Relaxed structures from a DFT study of NH2 adsorbed on Si(100)-(2×1), with one OH and one H on each dimer, and every OH on the same side of the row

They can include metastable forms and reference structures, such as a clean host or a free molecule. Learned potentials proposed many of the starting structures, and made any amorphous part.

A slab (H26NO4Si56, net moment 1 μB), relaxed in r2SCAN+rVV10 with the first 32 atoms held:
87
Lattice="10.8715 0 0 0 10.8715 0 0 0 28" pbc="T T F"
H 0.806 0.806 5.006
H 6.239 0.804 5
H 1.912 1.912 5.006
H 7.35 1.914 5
H 3.524 3.524 5.006
H 8.957 3.522 5
H 4.63 4.63 5.006
H 10.068 4.632 5
H 0.804 6.239 5
H 6.242 6.242 5.006
H 7.348 7.348 5.006
H 1.914 7.35 5
H 3.522 8.957 5
H 8.959 8.959 5.006
H 4.632 10.068 5
H 10.066 10.066 5.006
Si 0 0 5.928
Si 5.436 0 5.928
Si 2.718 2.718 5.928
Si 8.154 2.718 5.928
Si 0 5.436 5.928
Si 5.436 5.436 5.928
Si 2.718 8.154 5.928
Si 8.154 8.154 5.928
Si 4.077 1.359 7.287
Si 9.513 1.359 7.287
Si 1.359 4.077 7.287
Si 6.795 4.077 7.287
Si 4.077 6.795 7.287
Si 9.513 6.795 7.287
Si 1.359 9.513 7.287
Si 6.795 9.513 7.287
Si 8.131 0.024 8.643
Si 5.459 2.698 8.644
Si 10.869 2.734 8.641
Si 8.159 5.42 8.642
Si 2.692 5.463 8.646
Si 0.024 8.135 8.645
Si 5.42 8.156 8.642
Si 2.732 10.86 8.646
Si 4.08 4.084 9.922
Si 9.512 9.517 9.922
Si 1.38 1.38 9.961
Si 9.523 4.085 10.034
Si 6.77 6.77 9.96
Si 4.065 9.491 10.042
Si 6.797 1.363 10.078
Si 1.359 6.8 10.085
Si 8.161 8.137 11.233
Si 0 0.007 11.25
Si 2.76 2.753 11.29
Si 5.4 5.404 11.308
Si 8.195 2.731 11.438
Si 5.426 10.833 11.423
Si 10.849 5.435 11.451
Si 2.732 8.154 11.478
Si 9.573 1.298 12.735
Si 4.026 1.369 12.709
Si 1.389 4.02 12.715
Si 6.792 4.142 12.718
Si 9.446 6.866 12.731
Si 6.851 9.429 12.687
Si 1.286 9.581 12.722
Si 4.119 6.72 12.784
Si 2.212 0.499 13.938
Si 5.535 2.628 13.945
Si 10.337 8.685 13.923
Si 8.617 10.367 13.916
Si 0.497 2.217 13.954
Si 7.659 5.953 13.957
Si 5.934 7.665 13.958
Si 2.614 5.448 14.125
O 1.55 6.555 14.747
H 6.375 1.778 14.843
H 1.893 7.421 14.981
H 2.581 0.132 15.341
H 3.726 3.732 15.332
H 8.03 5.581 15.355
H 10.637 8.403 15.358
O 0.04 2.623 15.5
N 3.13 4.538 15.503
O 5.466 8.126 15.487
O 8.086 10.674 15.469
H 6.029 8.785 15.906
H 8.64 0.385 15.999
H 0.662 3.206 15.951
H 3.512 5.071 16.277

A slab (H24O4Si56), relaxed in r2SCAN+rVV10 with the first 32 atoms held:
84
Lattice="10.8715 0 0 0 10.8715 0 0 0 28" pbc="T T F"
H 0.806 0.806 5.006
H 6.239 0.804 5
H 1.912 1.912 5.006
H 7.35 1.914 5
H 3.524 3.524 5.006
H 8.957 3.522 5
H 4.63 4.63 5.006
H 10.068 4.632 5
H 0.804 6.239 5
H 6.242 6.242 5.006
H 7.348 7.348 5.006
H 1.914 7.35 5
H 3.522 8.957 5
H 8.959 8.959 5.006
H 4.632 10.068 5
H 10.066 10.066 5.006
Si 0 0 5.928
Si 5.436 0 5.928
Si 2.718 2.718 5.928
Si 8.154 2.718 5.928
Si 0 5.436 5.928
Si 5.436 5.436 5.928
Si 2.718 8.154 5.928
Si 8.154 8.154 5.928
Si 4.077 1.359 7.287
Si 9.513 1.359 7.287
Si 1.359 4.077 7.287
Si 6.795 4.077 7.287
Si 4.077 6.795 7.287
Si 9.513 6.795 7.287
Si 1.359 9.513 7.287
Si 6.795 9.513 7.287
Si 8.135 0.014 8.647
Si 5.453 2.7 8.646
Si 10.851 2.739 8.641
Si 8.175 5.418 8.638
Si 2.704 5.454 8.645
Si 0.014 8.134 8.647
Si 5.409 8.182 8.644
Si 2.742 10.851 8.642
Si 1.362 1.36 9.918
Si 4.086 4.085 9.942
Si 6.798 6.801 9.914
Si 9.496 9.496 9.945
Si 6.787 1.348 10.07
Si 9.512 4.082 10.067
Si 1.369 6.801 10.068
Si 4.076 9.52 10.085
Si 2.723 2.713 11.246
Si 0.013 10.855 11.228
Si 5.452 5.466 11.253
Si 8.108 8.151 11.28
Si 8.161 2.702 11.446
Si 0.019 5.429 11.453
Si 2.727 8.146 11.475
Si 5.445 10.867 11.49
Si 9.578 1.268 12.691
Si 4.008 1.426 12.732
Si 1.429 4.006 12.727
Si 6.71 4.104 12.698
Si 4.198 6.776 12.736
Si 9.485 6.879 12.698
Si 1.297 9.578 12.726
Si 6.795 9.401 12.788
Si 2.209 0.506 13.94
Si 0.478 2.202 13.928
Si 4.907 3.233 13.944
Si 3.216 4.977 13.922
Si 10.361 8.682 13.939
Si 8.621 10.381 13.943
Si 7.956 5.632 13.959
Si 5.446 8.103 14.289
O 6.827 6.754 14.734
H 8.567 5.022 15.176
H 2.564 0.145 15.346
H 5.293 2.884 15.346
H 10.719 8.297 15.34
O 10.781 2.562 15.457
O 2.726 5.378 15.467
O 8.214 10.844 15.485
H 6.961 6.812 15.687
H 3.1 6.196 15.809
H 8.786 0.64 15.878
H 0.478 3.12 15.997
